Relaxed structures from a DFT study of an interstitial N2 molecule in amorphous In-Zn oxide (In:Zn = 1:1)

They can include metastable forms and reference structures, such as a clean host or a free molecule. Learned potentials proposed many of the starting structures, and made any amorphous part.

A periodic cell (In36N2O90Zn36), relaxed in r2SCAN:
164
Lattice="12.6765 0 0 0 12.6765 0 0 0 12.6765" pbc="T T T"
O 11.932 4.956 0.013
O 12.631 1.524 0.107
Zn 12.531 10.959 0.079
O 11.562 9.205 0.154
O 8.688 5.171 0.403
Zn 1.818 1.772 0.474
Zn 7.063 10.253 0.795
In 1.141 5.306 0.859
O 0.933 7.473 0.869
O 5.663 6.647 0.981
In 4.389 4.972 1.171
Zn 10.48 5.116 1.271
Zn 7.631 6.612 1.308
O 3.477 9.844 1.428
O 9.685 0.381 1.616
Zn 11.644 0.997 1.671
Zn 2.474 8.202 1.726
O 8.919 9.711 1.716
O 1.805 3.282 1.816
Zn 11.972 8.116 1.783
O 12.263 11.726 1.824
In 4.034 11.892 1.816
O 2.353 0.467 1.876
O 4.958 1.194 1.879
O 7.534 2.361 1.91
O 10.924 3.165 1.862
O 6.186 11.312 2.12
O 10.504 6.849 2.197
Zn 6.824 0.555 2.273
O 3.383 6.52 2.482
In 10.335 11.146 2.475
Zn 9.415 2.14 2.609
Zn 3.352 2.313 2.682
Zn 5.262 7.412 2.709
N 8.064 4.823 2.785
O 0.415 5.542 2.761
O 4.74 3.867 2.965
Zn 1.03 12.447 3.005
In 0.142 3.444 3.247
N 9.101 4.799 3.167
O 7.398 7.19 3.211
In 9.263 8.328 3.33
O 11.251 9.309 3.265
Zn 6.637 3.324 3.427
O 12.459 1.36 3.536
O 1.712 8.557 3.551
Zn 11.404 6.135 3.866
O 5.027 8.829 3.913
Zn 3.227 9.689 3.904
In 1.911 6.381 4.108
In 6.382 10.515 4.079
O 3.918 11.552 4.065
O 6.771 0.066 4.265
Zn 0.191 9.564 4.329
O 8.57 2.568 4.353
O 10.207 12.056 4.365
O 11.395 4.289 4.505
O 3.339 1.853 4.559
O 8.284 9.775 4.616
O 0.811 11.442 4.637
Zn 4.507 4.645 4.801
In 4.898 0.652 4.932
O 1.473 4.27 4.901
O 6.463 4.614 4.958
O 9.788 7.027 4.97
In 7.83 6.232 5.196
O 0.064 6.806 5.176
In 11.87 0.348 5.325
O 3.73 6.327 5.452
In 8.1 1.039 5.644
In 10.037 3.527 5.753
In 9.565 10.853 5.932
In 4.735 8.243 5.992
O 2.948 9.445 5.986
In 2.442 11.566 6.036
In 2.111 2.732 6.062
O 5.952 10.108 6.112
O 1.074 0.925 6.247
Zn 11.13 7.775 6.226
O 12.512 9.171 6.217
O 10.207 1.534 6.296
Zn 0.201 5.183 6.264
O 6.301 2.005 6.379
O 6.718 7.448 6.429
O 3.914 3.622 6.707
O 8.642 4.807 6.658
Zn 1.533 8.264 6.746
Zn 6.837 3.937 6.85
Zn 7.652 9.11 6.828
O 4.343 12.585 6.836
O 11.066 11.894 7.05
O 8.094 12.096 6.973
O 9.576 9.141 7.138
O 11.417 4.316 7.223
O 1.609 6.213 7.399
Zn 12.231 10.465 7.54
In 3.629 5.55 7.631
In 6.04 11.403 7.692
In 4.766 1.973 7.837
O 1.316 11.412 7.807
O 4.451 7.551 8.023
O 1.327 3.023 8.096
O 5.842 5.043 8.121
Zn 9.934 5.526 8.091
O 11.376 7.029 8.077
In 9.858 0.612 8.233
In 1.032 0.78 8.358
O 8.443 2.126 8.634
In 6.505 7.097 8.565
O 1.676 8.652 8.732
O 6.714 9.516 8.674
Zn 0.531 7.028 8.826
O 3.087 1.35 8.926
O 8.576 6.798 8.932
In 12.112 3.429 8.952
O 11.728 1.307 9.138
In 10.126 8.338 9.119
Zn 3.565 8.658 9.305
O 11.793 9.966 9.384
O 5.992 12.256 9.571
O 5.495 2.403 9.727
O 3.502 4.907 9.734
Zn 7.146 1.217 9.839
O 10.556 4.606 9.823
In 1.247 10.452 9.768
O 3.459 10.579 9.944
O 9.001 12.404 9.941
Zn 9.234 3.175 10.013
In 2.422 3.154 10.134
In 5.667 4.436 10.244
Zn 10.454 11.084 10.213
O 1.294 12.557 10.322
O 9.129 9.621 10.379
In 3.522 12.659 10.427
In 7.214 10.623 10.463
O 6.244 6.485 10.569
O 7.751 4.231 10.688
O 0.729 6.705 10.723
O 0.46 3.319 10.757
Zn 12.353 0.745 11.029
Zn 11.634 5.827 10.998
Zn 2.72 6.332 10.986
In 8.442 6.212 11.06
O 10.327 7.255 11.081
O 3.724 7.97 11.188
O 3.154 1.903 11.703
O 11.165 12.025 11.738
O 9.747 2.392 11.815
Zn 0.421 8.287 11.842
O 1.362 10.03 11.844
O 7.155 1.332 11.884
Zn 5.707 7.722 11.946
O 5.872 9.677 11.961
In 3.704 9.973 12.01
In 9.206 0.32 12.133
O 8.211 11.173 12.257
O 4.306 12.147 12.305
Zn 11.546 3.079 12.364
In 9.566 9.003 12.371
In 5.126 1.625 12.47
O 5.577 3.745 12.481
O 2.85 5.084 12.455
O 7.895 7.786 12.472
In 7.794 3.289 12.628

A periodic cell (In36N2O90Zn36), relaxed in HSE06:
164
Lattice="12.6765 0 0 0 12.6765 0 0 0 12.6765" pbc="T T T"
O 11.943 4.949 0.01
O 12.622 1.532 0.11
O 11.551 9.19 0.14
Zn 12.518 10.95 0.065
O 8.667 5.161 0.415
Zn 1.807 1.787 0.484
Zn 7.067 10.28 0.785
In 1.133 5.309 0.874
O 0.933 7.471 0.881
O 5.656 6.657 0.986
In 4.397 4.985 1.169
Zn 10.471 5.142 1.246
Zn 7.621 6.622 1.303
O 3.47 9.853 1.401
O 9.699 0.367 1.61
Zn 11.652 0.964 1.671
Zn 2.475 8.205 1.742
O 8.941 9.706 1.699
O 4.95 1.186 1.845
O 1.793 3.282 1.829
Zn 11.96 8.113 1.775
O 12.272 11.702 1.824
In 4.027 11.89 1.804
O 2.36 0.47 1.88
O 7.528 2.359 1.909
O 10.91 3.183 1.87
O 6.18 11.303 2.133
O 10.504 6.843 2.214
Zn 6.797 0.559 2.281
O 3.395 6.525 2.503
In 10.349 11.131 2.47
Zn 9.407 2.127 2.6
Zn 3.355 2.311 2.685
Zn 5.267 7.403 2.731
N 8.104 4.802 2.794
O 0.427 5.536 2.772
O 4.742 3.879 2.948
Zn 1.032 12.446 3.005
In 0.134 3.443 3.249
N 9.098 4.82 3.248
O 7.414 7.184 3.214
In 9.268 8.331 3.329
O 11.254 9.3 3.26
Zn 6.625 3.319 3.426
O 12.456 1.361 3.536
O 1.729 8.556 3.569
Zn 11.409 6.129 3.883
O 5.041 8.834 3.929
Zn 3.24 9.689 3.927
In 1.913 6.38 4.107
In 6.395 10.514 4.081
O 3.901 11.56 4.051
O 6.746 0.077 4.274
Zn 0.193 9.565 4.328
O 8.566 2.562 4.356
O 10.253 12.022 4.354
O 11.395 4.276 4.507
O 3.383 1.885 4.57
O 8.297 9.796 4.589
O 0.83 11.44 4.641
Zn 4.51 4.65 4.797
In 4.873 0.615 4.941
O 1.474 4.258 4.904
O 6.467 4.633 4.947
O 9.782 7.048 4.976
In 7.836 6.242 5.202
O 0.08 6.8 5.181
In 11.875 0.343 5.318
O 3.729 6.33 5.457
In 8.067 1.065 5.657
In 10.047 3.519 5.758
In 9.554 10.873 5.92
In 4.746 8.244 5.998
O 2.968 9.451 6.001
In 2.12 2.727 6.054
O 5.965 10.113 6.109
In 2.427 11.549 6.055
O 1.081 0.923 6.238
Zn 11.136 7.785 6.23
O 12.521 9.172 6.217
O 10.196 1.53 6.279
Zn 0.219 5.179 6.269
O 6.289 2.013 6.401
O 6.725 7.45 6.431
O 8.652 4.804 6.639
O 3.903 3.619 6.736
Zn 1.541 8.266 6.743
Zn 6.831 3.951 6.839
Zn 7.658 9.108 6.85
O 4.335 12.571 6.84
O 8.088 12.104 6.94
O 11.059 11.903 7.035
O 9.579 9.174 7.141
O 11.428 4.31 7.222
O 1.62 6.212 7.416
Zn 12.211 10.467 7.536
In 3.63 5.55 7.636
In 6.056 11.4 7.683
In 4.753 1.963 7.84
O 1.301 11.421 7.81
O 4.455 7.551 8.018
O 1.332 3.004 8.076
O 5.838 5.053 8.12
Zn 9.94 5.521 8.093
O 11.363 7.04 8.082
In 9.87 0.625 8.222
In 1.027 0.784 8.345
O 8.466 2.126 8.645
In 6.5 7.091 8.563
O 1.676 8.662 8.726
O 6.718 9.504 8.673
Zn 0.527 7.045 8.825
O 3.085 1.333 8.939
In 12.128 3.426 8.944
O 8.568 6.801 8.931
O 11.734 1.318 9.113
In 10.109 8.336 9.118
Zn 3.559 8.665 9.3
O 11.792 9.957 9.379
O 6.067 12.232 9.543
O 5.5 2.411 9.703
O 3.506 4.893 9.739
Zn 7.152 1.216 9.831
O 10.575 4.587 9.811
In 1.234 10.448 9.759
O 9.052 12.417 9.93
Zn 9.238 3.177 10.035
O 3.442 10.598 9.954
In 2.429 3.143 10.11
In 5.674 4.43 10.233
Zn 10.465 11.08 10.222
O 1.26 12.554 10.308
O 9.135 9.616 10.39
In 7.217 10.611 10.456
In 3.423 12.664 10.475
O 6.241 6.477 10.56
O 0.486 3.293 10.727
O 7.75 4.239 10.7
O 0.724 6.705 10.717
Zn 12.339 0.78 11.02
Zn 11.632 5.815 10.995
Zn 2.716 6.323 10.993
In 8.428 6.212 11.057
O 10.308 7.233 11.073
O 3.722 7.973 11.177
O 3.15 1.909 11.701
O 11.172 12.04 11.737
O 9.724 2.384 11.836
O 1.354 10.03 11.822
O 7.142 1.345 11.88
Zn 5.704 7.718 11.938
Zn 0.436 8.282 11.851
O 5.877 9.676 11.95
In 3.716 9.97 11.997
In 9.21 0.317 12.124
O 8.197 11.195 12.234
O 4.288 12.147 12.296
Zn 11.499 3.072 12.447
In 9.567 8.979 12.364
In 5.122 1.628 12.452
O 5.567 3.746 12.474
O 2.846 5.118 12.494
O 7.899 7.779 12.459
In 7.775 3.288 12.632
